Relaxed point defects in CdZnTe2 (P-4m2)

Each is one defect in a periodic cell, named by the atoms that it adds and removes. Nearby atoms may have rearranged, and its site needn't be the most stable one. Unless it was free, the lattice is the bulk crystal's, which may come from another functional.

One Zn vacancy (Cd16Te32Zn15), relaxed in r2SCAN+rVV10:
63
Lattice="0 0 -12.6928 -8.8724 8.8724 -6.3464 17.7448 0 12.6928" pbc="T T T"
Zn -6.654 6.715 -15.801
Cd -8.773 8.862 -12.76
Cd -4.536 8.862 -12.76
Cd -4.431 4.441 -12.693
Cd -0.016 8.857 -12.693
Cd -0.01 0.1 -12.626
Cd -0.01 4.336 -12.626
Te 0.009 6.643 -10.975
Te -4.439 6.669 -10.982
Te 0.124 2.218 -10.842
Zn -2.157 2.218 -9.585
Zn -2.212 6.648 -9.52
Zn 2.218 6.593 -9.454
Zn -6.654 6.675 -9.514
Te 2.218 0.124 -8.197
Te 2.218 4.312 -8.197
Te -2.207 4.428 -8.064
Cd 0.1 4.446 -6.413
Cd 4.336 4.446 -6.413
Cd -4.42 4.452 -6.346
Cd 8.857 4.452 -6.346
Cd -0.005 8.868 -6.346
Cd 4.441 8.868 -6.346
Te 0.009 2.218 -4.664
Te 4.428 2.218 -4.664
Te 8.869 2.218 -4.634
Te 0.003 6.64 -4.636
Te 4.433 6.64 -4.636
Te -4.445 6.665 -4.628
Te 8.881 6.665 -4.628
Zn -2.197 2.218 -3.179
Zn 2.218 2.218 -3.173
Zn 6.634 2.218 -3.179
Zn 11.09 2.218 -3.174
Zn 2.218 6.634 -3.167
Zn -2.224 6.661 -3.173
Zn 6.661 6.661 -3.173
Te 2.218 0.009 -1.683
Te 6.64 0.003 -1.71
Te 11.09 -0.001 -1.717
Te -2.203 4.433 -1.71
Te 2.218 4.428 -1.683
Te 6.64 4.433 -1.71
Te 11.09 4.437 -1.717
Te 2.218 8.869 -1.712
Cd 8.868 4.441 0
Cd 4.452 8.857 0
Cd 4.446 0.1 0.067
Cd 4.446 4.336 0.067
Te 8.872 2.218 1.717
Te 13.309 2.218 1.717
Te 4.428 6.643 1.718
Te 8.875 6.669 1.71
Te 4.312 2.218 1.85
Zn 6.593 2.218 3.108
Zn 11.09 2.218 3.174
Zn 6.648 6.648 3.173
Te 6.643 0.009 4.628
Te 15.538 0.009 4.628
Te 6.643 4.428 4.628
Te 11.09 4.439 4.634
Te 13.312 2.218 8.059
Te 15.541 0.003 10.982
